Relaxed surfaces of Be2SnSiP4 (I-4)

Miller indices refer to the conventional cell with roughly a = 5.3 Å, c = 10.6 Å. A slab's termination, or an adsorbate's site, needn't be the most stable one. Unless it was free, the lattice is the bulk crystal's, which may come from another functional.

A (101) slab (12 Be, 24 P, 6 Si and 6 Sn atoms), relaxed in r2SCAN with the first 20 atoms held:
48
Lattice="6.4512 0 0 -2.155 9.6127 0 0 0 28.4085" pbc="T T F"
Be 1.077 2.402 11.849
Be 3.226 7.208 11.849
P 0.183 4.37 12.33
P 2.331 9.176 12.33
Sn 4.303 3.843 13.027
Sn 0 8.65 13.027
P 1.031 1.158 13.682
P 3.179 5.965 13.682
Si 5.381 0.478 14.204
Si 1.077 5.285 14.204
P 4.259 2.295 14.975
P -0.044 7.101 14.975
Be 2.155 1.92 15.382
Be 4.303 6.726 15.382
P 0.993 3.704 15.83
P 3.141 8.51 15.83
Be 5.381 3.362 16.559
Be 1.077 8.168 16.559
P 2.338 0.524 17.04
P 4.486 5.33 17.04
P 2.362 3.626 7.59
Sn 2.07 7.286 7.801
P -1.574 7.196 7.932
Sn -0.137 3.016 8.052
Be 2.927 1.764 8.171
P 1.11 9.542 8.981
P 5.186 5.294 9.08
Si -1.021 8.919 9.492
Si 3.1 4.427 9.575
P -0.012 1.266 10.08
P 2.043 6.278 10.224
Be 4.353 0.917 10.622
Be 0.028 5.821 10.752
P 3.162 2.734 11.107
P -1.186 7.525 11.234
Sn 0.001 0.031 17.716
Sn 2.173 4.766 17.783
P 5.308 2.135 18.391
P 1.014 6.909 18.394
Si -1.075 6.129 18.949
Si 3.191 1.456 18.97
P 4.222 7.989 19.672
Be 0.007 3.284 19.761
P 2.173 3.291 19.795
Be 2.051 8.083 19.813
Be -0.576 8.926 20.437
P 5.245 4.72 20.619
P 3.363 0.137 20.788

A (113) slab (16 Be, 32 P, 8 Si and 8 Sn atoms), relaxed in r2SCAN with the first 24 atoms held:
64
Lattice="7.4452 0 0 3.7226 15.3544 0 0 0 24.2543" pbc="T T F"
P 1.665 5.387 10.325
P 5.78 5.339 10.37
Si 1.861 3.162 10.727
Be 5.584 3.162 10.727
P 3.755 8.781 10.972
P 7.412 8.495 11.242
Sn 3.723 6.323 11.366
Be 7.445 6.323 11.366
P 5.78 11.662 11.648
P 9.11 11.71 11.603
Be 5.584 9.485 12.005
Si 9.306 9.485 12.005
P 3.755 15.104 12.25
P 7.412 14.819 12.519
Sn 3.723 12.647 12.643
Be 7.445 12.647 12.643
P 2.058 2.631 12.925
P 5.388 2.679 12.88
Be 1.861 0.454 13.282
Si 5.584 0.454 13.282
P 7.478 6.073 13.527
P 3.69 5.788 13.796
Be 3.723 3.616 13.921
Sn 7.445 3.616 13.921
P 7.385 5.326 6.957
P 3.724 5.071 7.063
Sn 0.834 3.145 7.603
P 5.388 8.044 7.709
Be 3.35 3.288 7.926
Be 1.883 5.785 8.094
Si 5.531 5.841 8.145
P 2.024 7.883 8.308
P 7.447 11.562 8.361
Be 3.769 8.998 8.671
Sn 7.352 9.108 8.734
P 9.589 14.326 8.929
P 5.32 14.365 8.937
P 3.636 11.093 8.964
Si 5.572 12.196 9.444
Be 9.287 12.254 9.41
P 3.774 2.38 9.766
P 7.409 2.229 9.871
Sn 7.498 15.177 9.978
Be 7.434 0.037 10.059
P 5.584 9.002 14.189
P 9.453 8.99 14.222
Be 1.844 6.816 14.51
Si 5.625 6.777 14.579
Be 3.809 9.943 14.729
P 7.499 12.216 14.901
P 3.714 12.074 15.204
Si 5.63 13.205 15.43
Be 9.325 13.245 15.368
P 1.868 0.026 15.508
P 9.396 15.346 15.511
Sn 7.499 9.736 15.796
Be 7.49 0.868 15.997
P 3.729 3.363 16.17
P 7.379 2.937 16.457
Si 1.726 4.268 16.569
Be 5.667 4.253 16.595
P 8.526 6.331 16.642
P 6.273 6.257 16.731
Sn 3.775 0.869 17.111

A (113) slab (16 Be, 32 P, 8 Si and 8 Sn atoms), relaxed in r2SCAN with the first 24 atoms held:
64
Lattice="7.4452 0 0 3.7226 15.3544 0 0 0 24.2543" pbc="T T F"
P 1.665 5.387 10.325
P 5.78 5.339 10.37
Si 1.861 3.162 10.727
Be 5.584 3.162 10.727
P 3.755 8.781 10.972
P 7.412 8.495 11.242
Sn 3.723 6.323 11.366
Be 7.445 6.323 11.366
P 5.78 11.662 11.648
P 9.11 11.71 11.603
Be 5.584 9.485 12.005
Si 9.306 9.485 12.005
P 3.755 15.104 12.25
P 7.412 14.819 12.519
Sn 3.723 12.647 12.643
Be 7.445 12.647 12.643
P 2.058 2.631 12.925
P 5.388 2.679 12.88
Be 1.861 0.454 13.282
Si 5.584 0.454 13.282
P 7.478 6.073 13.527
P 3.69 5.788 13.796
Be 3.723 3.616 13.921
Sn 7.445 3.616 13.921
P 7.393 5.324 6.955
P 3.739 5.065 7.05
Sn 0.84 3.148 7.611
P 5.408 8.04 7.686
Be 3.344 3.29 7.915
Be 1.898 5.777 8.098
Si 5.538 5.844 8.143
P 2.054 7.874 8.3
P 7.459 11.535 8.358
Be 3.798 8.994 8.664
Sn 7.369 9.084 8.737
P 3.669 11.086 8.938
P 5.354 14.369 8.934
P 9.578 14.287 9.249
Si 5.594 12.193 9.43
Be 9.29 12.186 9.407
P 3.776 2.399 9.761
P 7.413 2.225 9.873
Be 0.063 0.024 10.027
Sn 7.431 15.215 9.981
P 5.579 9.002 14.19
P 9.451 8.991 14.222
Be 1.843 6.815 14.51
Si 5.625 6.776 14.58
Be 3.805 9.942 14.733
P 7.5 12.215 14.895
P 3.714 12.073 15.199
Si 5.631 13.201 15.442
Be 9.325 13.242 15.365
P 1.867 0.022 15.505
P 9.397 15.343 15.509
Sn 7.497 9.739 15.792
Be 7.49 0.867 15.996
P 3.728 3.363 16.17
P 7.377 2.936 16.457
Si 1.725 4.267 16.569
Be 5.667 4.252 16.596
P 8.524 6.329 16.642
P 6.271 6.256 16.733
Sn 3.773 0.867 17.105

A (112) slab (8 Be, 16 P, 4 Si and 4 Sn atoms), relaxed in r2SCAN with the first 16 atoms held:
32
Lattice="6.4512 0 0 0 7.4452 0 0 0 24.2736" pbc="T T F"
P 2.331 3.69 10.18
P 5.327 5.78 10.218
P 5.289 1.665 10.272
P 2.104 0.033 10.501
Be 0 0 11.053
Be 3.226 1.861 11.053
Sn 0 3.723 11.053
Si 3.226 5.584 11.053
P 0.183 7.412 13.221
P 3.179 2.058 13.259
P 3.141 5.388 13.312
P 6.407 3.755 13.541
Sn 4.303 0 14.093
Si 1.077 1.861 14.093
Be 4.303 3.723 14.093
Be 1.077 5.584 14.093
P 0.313 1.95 6.986
P 3.924 0.002 7.089
Be 1.401 3.649 7.42
P 0.295 5.378 7.384
Sn 1.59 7.431 7.936
Si 4.803 1.813 8.076
P 3.404 3.756 8.114
Be 4.752 5.656 8.073
P 1.057 1.713 16.347
P 4.373 3.645 16.319
P 1.096 5.574 16.311
Be 5.412 1.8 16.628
Be 2.105 7.358 16.642
P 4.254 7.419 16.669
Si 5.435 5.505 16.963
Sn 2.159 3.655 17.737

A (123) slab (24 Be, 48 P, 12 Si and 12 Sn atoms), relaxed in r2SCAN with the first 38 atoms held:
96
Lattice="11.7719 0 0 2.3544 12.6857 0 0 0 26.0664" pbc="T T F"
P 3.944 2.494 10.93
P 5.121 8.837 10.93
Be 11.772 1.089 11.051
P 2.85 5.981 11.104
Be 12.949 7.432 11.051
P 4.027 12.323 11.104
Sn 10.595 4.588 11.54
Sn 11.772 10.931 11.54
P 0.765 3.046 11.753
P 1.942 9.388 11.753
Si 8.24 1.744 12.029
Si 9.417 8.087 12.029
P 10.099 0.489 12.374
P 11.276 6.832 12.374
Be 7.063 5.243 12.518
Be 8.24 11.586 12.518
P 8.653 3.805 12.886
P 9.83 10.148 12.886
Be 4.709 2.4 13.007
Be 5.886 8.743 13.007
P 6.381 0.949 13.059
P 7.559 7.291 13.059
Sn 3.532 5.899 13.496
Sn 4.709 12.242 13.496
P 5.473 4.356 13.709
P 6.65 10.699 13.709
Si 1.177 3.055 13.985
Si 2.354 9.398 13.985
P 3.036 1.8 14.329
P 4.213 8.143 14.329
Be 10.595 0.211 14.474
Be 11.772 6.554 14.474
P 1.59 5.116 14.842
P 2.767 11.459 14.842
P 11.09 2.259 15.015
Be 9.417 3.711 14.963
P 12.267 8.602 15.015
Be 10.595 10.053 14.963
Sn 2.346 8.153 7.028
Sn 1.258 1.83 7.07
P 5.83 9.216 7.299
P 3.242 0.324 7.825
P 4.712 7.288 7.756
Be 4.754 11.041 7.788
P 1.877 4.086 8.33
P 2.83 10.365 8.397
Si 11.945 5.315 8.635
Si 13.03 11.805 8.639
P 11.169 1.215 8.893
P 12.373 7.464 8.902
Be 10.79 8.816 9.031
P 10.996 10.976 9.05
Be 9.535 2.488 9.076
Sn 5.628 3.288 9.078
P 9.838 4.621 9.058
Sn 6.968 9.608 9.468
Be 8.293 6.067 9.561
Be 9.509 12.466 9.565
P 7.712 1.8 9.834
P 8.979 8.075 9.798
Si 3.482 0.478 10.016
Si 4.724 6.851 10.015
P 6.46 5.41 10.385
P 7.677 11.826 10.408
Be 2.354 3.918 10.547
Be 3.526 10.267 10.577
Sn 7.112 0.804 15.425
Sn 8.153 7.17 15.508
P 10.136 5.65 15.616
P 11.403 11.975 15.678
Si 6.995 10.642 15.929
Si 5.769 4.423 15.981
P 7.684 3.136 16.203
P 8.897 9.436 16.233
Be 3.598 1.575 16.571
Be 4.861 7.821 16.561
P 5.13 0.016 16.782
Be 2.399 4.966 16.888
Be 3.552 11.299 16.907
P 6.358 6.338 16.97
P 5.212 9.878 16.952
P 4.052 3.571 17.06
P 1.875 0.61 17.21
P 3.082 6.955 17.182
Sn 11.794 2.237 17.441
Sn 13.049 8.621 17.463
Si 11.104 5.892 17.595
Be 8.594 2.382 17.845
Si 11.876 11.956 17.944
Be 9.879 9.393 18.105
Be 8.775 11.938 18.183
P 12.524 4.462 18.39
P 13.761 10.815 18.371
P 11.052 7.728 18.773
P 9.925 1.314 18.89
P 10.239 11.146 19.259

A (116) slab (14 Be, 28 P, 7 Si and 7 Sn atoms), relaxed in r2SCAN with the first 24 atoms held:
56
Lattice="7.4452 0 0 0 12.3482 0 0 0 24.3658" pbc="T T F"
Be 0 5.615 10.317
Sn 3.723 5.615 10.317
Be 1.861 11.789 10.317
Si 5.584 11.789 10.317
P 5.388 1.68 10.625
P 2.058 1.621 10.653
P 3.755 8.073 10.705
P 7.412 7.718 10.872
Sn 0 2.248 11.905
Be 3.723 2.248 11.905
Si 1.861 8.422 11.905
Be 5.584 8.422 11.905
P 5.78 10.603 12.241
P 1.665 10.662 12.213
P 0.033 4.706 12.293
P 3.69 4.351 12.461
Be 1.861 5.055 13.493
Si 5.584 5.055 13.493
Be 0 11.23 13.493
Sn 3.723 11.23 13.493
P 2.058 7.236 13.83
P 5.388 7.295 13.802
P 3.755 1.34 13.882
P 7.412 0.984 14.049
Sn 4.553 0.351 7.347
P 2.118 8.416 7.273
P 7.433 2.393 7.425
P 3.674 2.63 7.39
P 5.429 8.449 7.388
Be 7.076 0.426 7.687
Be 2.484 6.426 7.672
Si 4.76 6.421 7.655
Be 5.595 2.806 8.625
Sn 0.118 8.839 8.584
Be 3.682 9 8.634
Si 1.814 2.753 8.65
P 1.656 5.012 9.065
P 5.801 4.979 9.053
P 3.686 11.151 9.222
P 0.053 11.35 9.166
Be 5.526 1.613 15.054
Si 1.912 1.651 15.136
Be 3.804 7.719 15.103
Sn 7.406 7.785 15.17
P 5.709 3.75 15.385
P 1.62 3.967 15.471
P 7.429 10.332 15.585
P 3.626 9.802 15.673
Be 7.27 4.761 16.296
Be 1.949 11 16.273
Si 5.386 11.007 16.257
Sn 3.741 4.871 16.391
P 2.536 0.528 17.029
P 4.799 0.617 16.966
P 6.792 6.561 17.313
P 4.597 6.943 17.305

A (305) slab (16 Be, 32 P, 8 Si and 8 Sn atoms), relaxed in r2SCAN with the first 24 atoms held:
64
Lattice="5.2645 0 0 -2.6323 20.5684 0 0 0 24.9714" pbc="T T F"
P 1.478 3.889 10.778
Be 2.632 5.733 10.752
P 1.432 7.547 10.76
Be 2.632 2.024 11.089
P 1.2 0.337 11.186
Sn 0 18.884 11.426
P -1.478 16.892 11.63
Si 0 15.175 11.763
P -1.154 9.623 12.127
Be 0 11.466 12.1
P -1.2 13.281 12.109
Be 0 7.758 12.437
P 3.833 6.07 12.534
Sn 0 4.049 12.774
P 3.786 2.057 12.979
Si 0 0.34 13.112
Be 2.632 17.2 13.449
P 1.478 15.356 13.475
P 1.432 19.014 13.457
Be 2.632 13.491 13.786
P 1.2 11.804 13.883
Sn 2.632 9.782 14.123
P 1.154 7.79 14.327
Si 2.632 6.073 14.46
P 0.89 3.64 7.01
P -1.506 20.162 7.451
Sn 2.269 1.777 7.712
P -1.13 12.98 7.95
P -1.41 16.599 7.863
Si -0.367 18.433 8.204
P 3.671 9.475 8.427
Be -0.313 14.868 8.446
P 3.692 5.357 8.78
Be -0.335 11.222 8.795
Si -0.002 3.738 9.022
Sn -0.347 7.423 9.045
Be 5.237 0.016 9.365
P 4.051 1.822 9.447
P 1.494 18.712 9.413
Be 2.628 16.86 9.705
Sn 2.718 13.163 9.935
P 1.234 15.193 9.862
P 1.189 11.198 10.304
Si 2.609 9.461 10.404
P 1.488 0.54 14.849
P 1.415 4.186 14.835
Be 2.683 2.391 14.86
Be 0.013 19.276 15.12
P -1.347 17.566 15.21
Sn 0.028 15.496 15.512
P -1.456 13.503 15.663
Be -0.323 7.881 15.812
Si 0.079 11.831 15.846
Be -0.355 4.432 16.052
P -1.112 9.904 16.19
P 3.804 6.242 16.331
Sn 4.902 0.781 16.501
Si 2.315 17.53 16.713
P 3.708 2.826 16.817
Be 2.334 13.785 17.123
Be 2.654 10.895 17.174
P 1.056 19.252 17.171
P 1.468 15.7 17.593
P 1.173 12.106 17.773

A (116) slab (28 Be, 56 P, 14 Si and 14 Sn atoms), relaxed in r2SCAN with the first 46 atoms held:
112
Lattice="12.3482 0 0 0 14.8904 0 0 0 25.3985" pbc="T T F"
Sn 2.248 0 11.349
Be 8.422 1.861 11.349
Be 2.248 3.723 11.349
Si 8.422 5.584 11.349
Sn 2.248 7.445 11.349
Be 8.422 9.306 11.349
Be 2.248 11.168 11.349
Si 8.422 13.029 11.349
P 10.603 1.665 11.686
P 10.662 5.78 11.658
P 4.706 7.412 11.738
P 10.603 9.11 11.686
P 10.662 13.225 11.658
P 4.706 14.858 11.738
P 4.351 3.755 11.905
P 4.351 11.201 11.905
Be 11.23 0 12.938
Si 5.055 1.861 12.938
Sn 11.23 3.723 12.938
Be 5.055 5.584 12.938
Be 11.23 7.445 12.938
Si 5.055 9.306 12.938
Sn 11.23 11.168 12.938
Be 5.055 13.029 12.938
P 7.295 2.058 13.246
P 7.295 9.503 13.246
P 1.34 3.69 13.326
P 7.236 5.388 13.274
P 1.34 11.135 13.326
P 7.236 12.833 13.274
P 0.984 0.033 13.493
P 0.984 7.478 13.493
Sn 7.863 0 14.526
Be 1.689 1.861 14.526
Be 7.863 3.723 14.526
Si 1.689 5.584 14.526
Sn 7.863 7.445 14.526
Be 1.689 9.306 14.526
Be 7.863 11.168 14.526
Si 1.689 13.029 14.526
P 3.928 5.78 14.834
P 3.928 13.225 14.834
P 3.869 1.665 14.862
P 10.321 7.412 14.914
P 3.869 9.11 14.862
P 10.321 14.858 14.914
P 1.377 0.059 7.413
Sn 9.274 0.783 7.976
P 4.865 1.578 8.3
P 5.04 9.058 8.282
P 4.832 13.264 8.326
P 11.347 3.605 8.429
P 5.075 5.74 8.417
Sn 9.31 6.593 8.382
P 11.597 7.457 8.408
P 11.382 11.155 8.427
Be 2.769 1.407 8.478
Si 2.673 13.529 8.522
P 11.791 14.809 8.65
Be 9.387 4.067 8.731
Si 3.047 6.404 8.672
Be 3.055 8.675 8.684
Be 9.508 11.158 9.029
Sn 5.411 3.581 9.607
Sn 5.323 11.11 9.561
Be 5.559 0.066 9.658
Be 11.758 5.55 9.666
Be 5.611 7.501 9.682
Si 11.745 9.323 9.678
Si 11.845 1.913 9.793
Be 11.756 12.897 9.763
P 7.832 0.024 10.142
P 1.597 5.359 10.062
P 1.649 9.508 10.077
P 1.693 2.105 10.154
P 7.948 3.659 10.19
P 7.777 7.482 10.241
P 7.866 11.151 10.213
P 1.512 12.77 10.228
P 9.981 3.752 15.194
P 9.964 11.176 15.163
Be 10.597 13.089 16.104
Be 4.34 14.812 16.121
Si 10.623 1.789 16.199
Be 10.697 5.653 16.165
Be 4.325 7.425 16.151
Si 10.659 9.228 16.196
Sn 4.4 11.182 16.22
Sn 4.122 3.747 16.359
P 0.391 12.891 16.415
P 0.588 2.037 16.502
P 0.574 5.483 16.522
P 0.598 9.487 16.507
P 6.784 3.742 16.631
P 6.95 11.177 16.61
P 6.417 0.092 16.691
P 6.412 7.549 16.674
Be 1.635 3.758 17.049
Be 7.573 1.805 17.288
Si 7.575 5.76 17.256
Be 7.618 9.203 17.302
Be 1.38 11.296 17.31
Si 7.621 13.218 17.278
Sn 1.549 14.838 17.417
Sn 1.754 7.513 17.543
P 9.548 6.34 17.983
P 9.57 13.822 17.998
P 9.457 1.19 18.056
P 9.489 8.597 18.06
P 3.945 7.639 18.331
P 3.182 11.789 18.348
P 3.591 13.975 18.36

A (213) slab (12 Be, 24 P, 6 Si and 6 Sn atoms), relaxed in r2SCAN with the first 21 atoms held:
48
Lattice="6.4512 0 0 2.1481 11.5742 0 0 0 26.3304" pbc="T T F"
P 6.407 10.154 10.844
Si 7.529 8.181 10.879
P 0.993 0.214 11.051
Be 4.303 9.977 11.368
P 4.486 2.192 11.495
Be 5.381 0.199 11.857
P 1.031 4.199 12.081
Sn 2.155 1.995 12.345
Si 5.381 3.791 12.834
P 4.259 5.763 12.799
P 7.444 7.398 13.007
Be 2.155 5.586 13.323
P 4.486 9.376 13.45
Be 5.381 7.382 13.812
P 7.482 11.383 14.036
Sn 2.155 9.178 14.301
P 2.111 1.373 14.755
Si 5.381 10.974 14.79
P 5.296 3.008 14.963
Be 6.458 1.196 15.279
P 2.338 4.986 15.406
P 2.537 10.737 7.476
P 5.567 8.326 7.716
P 3.251 1.147 7.969
Be 3.655 9.13 8.347
Sn 6.617 10.549 8.359
Si 1.217 0.748 8.799
P 6.444 2.629 9.067
P 3.145 4.363 9.112
Be 4.307 2.561 9.172
P 6.476 6.916 9.243
Be 1.247 4.09 9.939
Sn 4.283 6.201 10.317
P 3.189 8.449 10.271
Be 3.211 2.989 15.712
P 5.296 7.006 15.955
Sn 6.472 4.844 16.21
Si 3.33 6.37 16.928
P 2.133 8.436 16.866
Be 6.448 8.497 16.857
P 5.333 10.312 16.966
Be 3.231 10.237 17.268
P 6.402 0.527 17.469
P 2.986 2.655 17.946
Si 0.808 2.43 18.131
Be 4.007 4.476 18.229
P 6.141 4.255 18.656
Sn 4.114 0.385 18.788

A (125) slab (14 Be, 28 P, 7 Si and 7 Sn atoms), relaxed in r2SCAN with the first 21 atoms held:
56
Lattice="9.8513 0 0 2.8179 9.4397 0 0 0 24.8967" pbc="T T F"
P 11.362 8.98 10.601
Sn 2.822 3.571 10.673
P 10.358 2.695 10.925
Be 4.935 6.613 11.066
P 2.818 5.989 11.261
Be 4.229 0.215 11.458
P 5.052 8.786 11.476
Si 6.341 3.257 11.851
P 4.324 2.268 12.171
Sn 8.454 6.299 12.243
P 6.137 5.423 12.495
Be 10.566 9.341 12.636
P 8.45 8.717 12.832
P 7.866 2.074 13.046
Be 9.86 2.943 13.029
Si 2.121 5.985 13.421
P 9.955 4.996 13.741
Sn 4.234 9.026 13.814
P 11.769 8.151 14.066
Be 3.528 2.629 14.206
P 1.412 2.005 14.402
Sn 4.1 7.62 6.946
P 10.175 2.86 7.564
Si 1.981 4.314 7.725
P 11.661 6.48 7.668
P 1.298 0.862 8.153
P 3.845 3.242 8.278
Be 3.372 1.177 8.458
Sn 7.312 0.758 8.607
Be 5.6 4.319 8.786
P 5.545 6.418 8.88
Si 7.558 7.221 9.174
P 7.708 9.397 9.313
Be 9.138 3.753 9.485
P 7.062 3.144 9.69
P 9.288 6 9.814
Be 11.3 6.933 9.854
Si 0.672 0.535 10.336
P 3.677 4.81 14.645
Be 5.737 5.66 14.66
Si 7.869 8.711 14.986
P 5.811 7.752 15.347
P 4.906 1.474 15.502
Sn 7.248 2.523 15.479
Be 9.197 5.397 15.81
P 9.596 7.545 15.91
P 7.093 4.874 16.102
Be 11.42 8.505 16.501
Si 0.782 2.069 16.624
Sn 2.53 5.402 16.82
P 8.639 1.124 16.951
Be 3.643 1.275 17.063
Be 4.708 8.497 17.065
P 10.329 4.2 17.348
P 2.983 7.543 17.821
P 2.029 0.94 18.114

A (123) slab (12 Be, 24 P, 6 Si and 6 Sn atoms), relaxed in r2SCAN with the first 18 atoms held:
48
Lattice="6.4512 0 0 -2.1481 11.5742 0 0 0 26.2272" pbc="T T F"
Sn 0.007 9.58 11.051
P 3.317 0.196 11.264
Si 3.232 7.784 11.54
P 4.127 9.84 11.885
Be 0.007 5.988 12.029
P 1.131 7.813 12.397
Be 3.232 4.192 12.518
P 4.354 6.101 12.57
Sn 0.007 2.396 13.007
P 1.169 4.586 13.22
Si 3.232 0.6 13.496
P 4.127 2.657 13.841
Be 4.31 10.378 13.985
P 1.131 0.63 14.353
Be 1.084 8.582 14.474
P 2.206 10.492 14.526
Sn 4.31 6.786 14.963
P -0.979 8.977 15.176
Sn 4.765 1.653 7.243
P 2.149 1.227 7.871
Si -0.892 10.891 8.18
P 3.358 10.924 8.4
P 0.154 8.909 8.574
Be 2.326 9.091 8.593
Sn 2.2 5.001 8.664
Be -1.048 7.096 9.083
P 3.299 7.356 9.324
Si 5.265 3.257 9.544
P -0.11 5.323 9.822
Be 2.14 1.617 10.086
P 3.231 3.444 10.487
Be 3.247 11.41 10.608
P 0.047 1.705 10.659
Si 1.122 4.971 15.426
P 1.991 7.01 15.803
Be 4.174 3.318 16.033
P 5.492 4.975 16.228
Be 0.714 0.887 16.42
P 5.237 1.628 16.713
P 2.308 3.929 17.008
Sn 1.818 11.076 17.019
Si -1.301 9.34 17.453
P 2.795 6.029 17.736
Be 4.99 6.262 17.796
P -0.478 11.39 17.962
Be 1.651 7.751 18.222
P 3.059 9.363 18.317
P -0.372 7.755 18.684

A (111) slab (12 Be, 24 P, 6 Si and 6 Sn atoms), relaxed in r2SCAN with the first 20 atoms held:
48
Lattice="7.4452 0 0 -3.7226 11.1757 0 0 0 24.4297" pbc="T T F"
Be 1.861 1.864 10.27
Si 5.584 1.864 10.27
P -1.665 8.605 10.712
P 1.665 8.627 10.65
Be 0 9.936 11.147
Sn 3.723 9.936 11.147
P 3.755 5.733 11.428
P -0.033 5.602 11.799
Be -1.861 6.832 12.025
Si 1.861 6.832 12.025
P 1.665 2.419 12.405
P 5.78 2.397 12.467
Be 0 3.728 12.902
Sn 3.723 3.728 12.902
P 0.033 10.701 13.183
P 3.69 10.57 13.554
Si 1.861 0.624 13.78
Be 5.584 0.624 13.78
P -2.058 7.387 14.16
P 2.058 7.365 14.222
P 2.157 9.69 7.013
P -2.053 9.744 7.136
P 0.02 6.908 7.822
Sn 0.135 10.617 7.873
Be 3.695 10.7 7.978
P 3.68 6.839 8.544
Si -1.82 7.975 8.512
Be 1.827 8.019 8.469
P 5.439 3.539 8.817
P 2.094 3.672 9.259
Sn -0.015 4.938 9.313
Be 3.816 4.852 9.278
P 0.046 0.787 9.681
P 3.689 0.646 10.046
Sn 0.002 8.695 14.695
Be 3.711 8.708 14.751
P 0.052 4.364 15.111
Be 1.881 5.468 15.113
Si -1.81 5.51 15.263
P 3.721 4.347 15.442
P 2.005 1.19 15.963
P 5.596 1.231 15.956
Be 3.799 2.256 15.986
Be -1.822 10.395 16.761
Si 1.934 10.352 16.751
P 3.785 9.241 16.934
Sn 0.087 2.573 17.054
P 0.025 9.252 17.136

A (125) slab (14 Be, 28 P, 7 Si and 7 Sn atoms), relaxed in r2SCAN with the first 21 atoms held:
56
Lattice="9.8513 0 0 2.8179 9.4397 0 0 0 25.2893" pbc="T T F"
Si 3.523 8.497 10.673
P 11.357 7.509 10.993
Sn 2.818 2.1 11.066
P 0.502 1.224 11.318
Be 4.93 5.141 11.458
P 2.814 4.518 11.654
P 5.048 7.315 11.868
Be 7.042 8.183 11.851
Si 6.337 1.785 12.243
P 4.319 0.797 12.563
Sn 8.449 4.827 12.636
P 6.133 3.952 12.888
Be 10.561 7.869 13.029
P 8.445 7.246 13.224
P 7.861 0.603 13.438
Be 9.856 1.471 13.421
Si 2.117 4.513 13.814
P 9.951 3.525 14.134
Sn 4.229 7.555 14.206
P 11.764 6.68 14.458
Be 3.523 1.157 14.599
Sn 4.299 6.004 7.335
P 9.652 2.317 7.68
Be 9.772 0.305 7.975
Si 1.795 3.097 8.031
P 1.932 5.24 8.08
P 4.191 8.377 8.52
P 3.633 1.854 8.614
Be 6.148 9.161 8.749
Sn 10.213 8.821 9.108
Be 5.508 2.821 9.156
P 5.616 4.912 9.331
Si 7.611 5.781 9.537
P 7.749 7.984 9.598
Be 9.097 2.441 9.867
P 7.028 1.729 10.092
Be 11.33 5.49 10.242
P 9.315 4.61 10.269
P 1.458 0.57 14.674
P 3.72 3.377 15.032
Be 5.816 4.163 15.029
Si 7.953 7.311 15.392
P 5.938 6.231 15.648
Sn 7.276 1.089 16.004
P 7.438 9.426 16.104
Be 9.351 3.974 16.186
P 9.986 6.277 16.189
P 7.203 3.486 16.512
Si 1.106 0.745 16.896
Sn 2.735 4.133 17.229
Be 5.044 7.142 17.319
Be 11.589 7.265 17.271
P 11.759 9.318 17.498
P 10.564 2.841 17.713
P 5.836 9.118 17.748
P 3.33 6.265 18.238

A (323) slab (16 Be, 32 P, 8 Si and 8 Sn atoms), relaxed in r2SCAN with the first 24 atoms held:
64
Lattice="9.8513 0 0 -4.2291 10.994 0 0 0 24.7291" pbc="T T F"
Be 0.701 6.576 10.511
P -2.321 9.855 10.642
Be -2.818 7.747 10.848
P 8.441 0.084 11.232
Si 3.514 8.919 11.185
P 5.043 1.438 11.327
P 1.501 2.309 11.538
Sn -0.005 10.09 11.522
Be 0.706 0.267 11.859
P 7.535 3.547 11.99
Be 7.038 1.439 12.196
Si 3.519 2.61 12.533
P 4.216 4.769 12.58
P 0.819 6.124 12.676
Sn 0 3.781 12.87
P 7.128 6.995 12.887
Be 6.332 4.953 13.207
P 3.311 8.232 13.338
Be 2.813 6.124 13.544
Si -0.706 7.295 13.881
P -0.009 9.455 13.928
P -3.406 10.809 14.024
P 7.133 0.686 14.235
Sn 5.627 8.467 14.218
P 2.949 8.487 6.897
P -0.412 10.299 7.323
Sn -1.025 7.547 7.351
P 5.765 10.424 7.406
Si 1.578 7.07 7.692
P 5.539 0.722 7.784
Be 4.714 8.695 8.086
P -1.022 3.13 8.339
Be 1.502 9.457 8.251
Sn 8.211 0.697 8.737
P 5.649 4.013 8.749
Si -2.247 10.848 8.669
Be 0.966 3.459 8.8
P 1.832 5.373 9.152
P 2.405 2.052 9.333
Be 4.73 2.079 9.312
Si 7.625 4.331 9.773
P -1.404 6.481 9.804
P 5.027 7.757 10.003
Sn 4.168 5.403 10.091
P 1.494 8.623 10.24
Be 2.124 9.635 14.537
P 3.405 1.869 14.683
Be -1.511 10.78 14.968
Si 9.17 0.83 15.292
P -0.006 3.078 15.331
P 6.448 4.255 15.366
Be 2.102 3.307 15.452
P 2.869 5.313 15.7
Be -1.386 4.65 15.813
Sn 5.631 1.802 16.084
Si 5.009 5.688 16.078
P -0.844 6.693 16.083
Sn 1.571 7.272 16.61
P 5.572 7.693 16.718
Be -2.237 8.228 16.738
P 2.213 9.557 16.84
P -2.162 10.263 16.979
Be 4.273 9.342 17.059
P 5.569 10.968 17.305

A (001) slab (12 Be, 24 P, 6 Si and 6 Sn atoms), relaxed in r2SCAN with the first 20 atoms held:
48
Lattice="5.2645 0 0 0 10.5291 0 0 0 30.0862" pbc="T T F"
Sn 0 0 12.409
Be 2.632 2.632 12.409
Sn 0 5.265 12.409
Be 2.632 7.897 12.409
P 3.833 1.478 13.809
P 1.432 3.786 13.809
P 3.833 6.743 13.809
P 1.432 9.051 13.809
Si 2.632 0 15.043
Be 0 2.632 15.043
Si 2.632 5.265 15.043
Be 0 7.897 15.043
P 1.154 1.2 16.278
P 4.11 4.064 16.278
P 1.154 6.465 16.278
P 4.11 9.329 16.278
Be 0 0 17.677
Sn 2.632 2.632 17.677
Be 0 5.265 17.677
Sn 2.632 7.897 17.677
Sn 4.29 8.072 6.938
P 1.185 8.936 8.293
P 4.055 1.345 8.354
P 0.797 4.562 8.466
P 4.37 6.063 8.711
Be 0.452 0.282 8.916
Si 5.083 2.84 9.634
Be 2.512 5.253 9.75
Be 2.965 0.237 9.807
Si 0.098 7.768 9.873
P 1.379 1.471 10.837
P 3.797 9.076 10.975
P 3.675 3.873 11.054
P 1.572 6.666 11.113
P 1.168 4.151 18.997
P 4.127 1.157 19.114
P 4.057 6.427 19.065
P 1.225 9.357 19.142
Be 2.551 5.317 20.213
Be 2.961 10.194 20.192
Si 0.021 2.75 20.356
Si 5.217 7.874 20.39
P 3.488 3.775 21.411
P 1.242 6.423 21.579
P 4.06 9.223 21.746
Be 2.643 7.827 21.927
P 1.693 2.472 22.005
Sn 0.215 4.439 23.215
